Relaxed structures: WMo11

Shear strain was applied to WMo11 between [001] and [010]. The strain is the decrease of the right angle between them, in hundredths of a radian. Indices refer to the conventional cell of the ordered crystal (Immm). On the cubic axes of the simpler crystal in which Mo and W aren't told apart, [001] is of the type <110> and [010] is of the type <100>. Only the atoms relaxed in the strained cells.

WMo11 (Immm), relaxed in r2SCAN (VASP):
{"group": "Immm", "cell": {"a": 4.465, "b": 6.312, "c": 13.388}, "sites": [["Mo", "2d", 0, 0.5, 0], ["Mo", "4h", 0, 0.2496, 0.5], ["Mo", "4i", 0, 0, 0.333], ["Mo", "4j", 0, 0.5, 0.3337], ["Mo", "8l", 0, 0.2502, 0.1668], ["W", "2a", 0, 0, 0]]}

WMo11 (Immm), relaxed in PBEsol (VASP):
{"group": "Immm", "cell": {"a": 4.432, "b": 6.27, "c": 13.29}, "sites": [["Mo", "2d", 0, 0.5, 0], ["Mo", "4h", 0, 0.2495, 0.5], ["Mo", "4i", 0, 0, 0.333], ["Mo", "4j", 0, 0.5, 0.3336], ["Mo", "8l", 0, 0.2502, 0.1668], ["W", "2a", 0, 0, 0]]}

WMo11 (Immm), +1.8% shear strain between [001] and [010], relaxed in r2SCAN (VASP):
{"group": "C2/m", "cell": {"a": 14.699, "b": 4.465, "c": 6.312, "beta": 114.4}, "sites": [["Mo", "2c", 0, 0, 0.5], ["Mo", "4i", 0.0001, 0.5, 0.7497], ["Mo", "4i", 0.1663, 0.5, 0.1664], ["Mo", "4i", 0.1667, 0, 0.4168], ["Mo", "4i", 0.1668, 0, 0.9166], ["Mo", "4i", 0.167, 0.5, 0.667], ["W", "2a", 0, 0, 0]]}

WMo11 (Immm), +1.8% shear strain between [001] and [010], relaxed in PBEsol (VASP):
{"group": "C2/m", "cell": {"a": 14.593, "b": 4.432, "c": 6.27, "beta": 114.41}, "sites": [["Mo", "2c", 0, 0, 0.5], ["Mo", "4i", 0.0001, 0.5, 0.7496], ["Mo", "4i", 0.1664, 0.5, 0.1665], ["Mo", "4i", 0.1668, 0, 0.4169], ["Mo", "4i", 0.1669, 0, 0.9166], ["Mo", "4i", 0.167, 0.5, 0.6669], ["W", "2a", 0, 0, 0]]}

WMo11 (Immm), +3.6% shear strain between [001] and [010], relaxed in r2SCAN (VASP):
{"group": "C2/m", "cell": {"a": 14.597, "b": 4.465, "c": 6.313, "beta": 113.55}, "sites": [["Mo", "2c", 0, 0, 0.5], ["Mo", "4i", 0.0001, 0.5, 0.7497], ["Mo", "4i", 0.1663, 0.5, 0.1665], ["Mo", "4i", 0.1667, 0, 0.4166], ["Mo", "4i", 0.1669, 0, 0.9165], ["Mo", "4i", 0.167, 0.5, 0.667], ["W", "2a", 0, 0, 0]]}

WMo11 (Immm), +3.6% shear strain between [001] and [010], relaxed in PBEsol (VASP):
{"group": "C2/m", "cell": {"a": 14.492, "b": 4.432, "c": 6.271, "beta": 113.56}, "sites": [["Mo", "2c", 0, 0, 0.5], ["Mo", "4i", 0.0001, 0.5, 0.7496], ["Mo", "4i", 0.1664, 0.5, 0.1666], ["Mo", "4i", 0.1667, 0, 0.4167], ["Mo", "4i", 0.167, 0, 0.9165], ["Mo", "4i", 0.167, 0.5, 0.6669], ["W", "2a", 0, 0, 0]]}

WMo11 (Immm), +5.4% shear strain between [001] and [010], relaxed in r2SCAN (VASP):
{"group": "C2/m", "cell": {"a": 14.496, "b": 4.465, "c": 6.314, "beta": 112.69}, "sites": [["Mo", "2c", 0, 0, 0.5], ["Mo", "4i", 0.0002, 0.5, 0.7498], ["Mo", "4i", 0.1663, 0.5, 0.1665], ["Mo", "4i", 0.1666, 0, 0.4165], ["Mo", "4i", 0.167, 0, 0.9165], ["Mo", "4i", 0.167, 0.5, 0.667], ["W", "2a", 0, 0, 0]]}

WMo11 (Immm), +5.4% shear strain between [001] and [010], relaxed in PBEsol (VASP):
{"group": "C2/m", "cell": {"a": 14.391, "b": 4.432, "c": 6.272, "beta": 112.71}, "sites": [["Mo", "2c", 0, 0, 0.5], ["Mo", "4i", 0.0002, 0.5, 0.7497], ["Mo", "4i", 0.1664, 0.5, 0.1667], ["Mo", "4i", 0.1666, 0, 0.4166], ["Mo", "4i", 0.167, 0.5, 0.6669], ["Mo", "4i", 0.167, 0, 0.9164], ["W", "2a", 0, 0, 0]]}
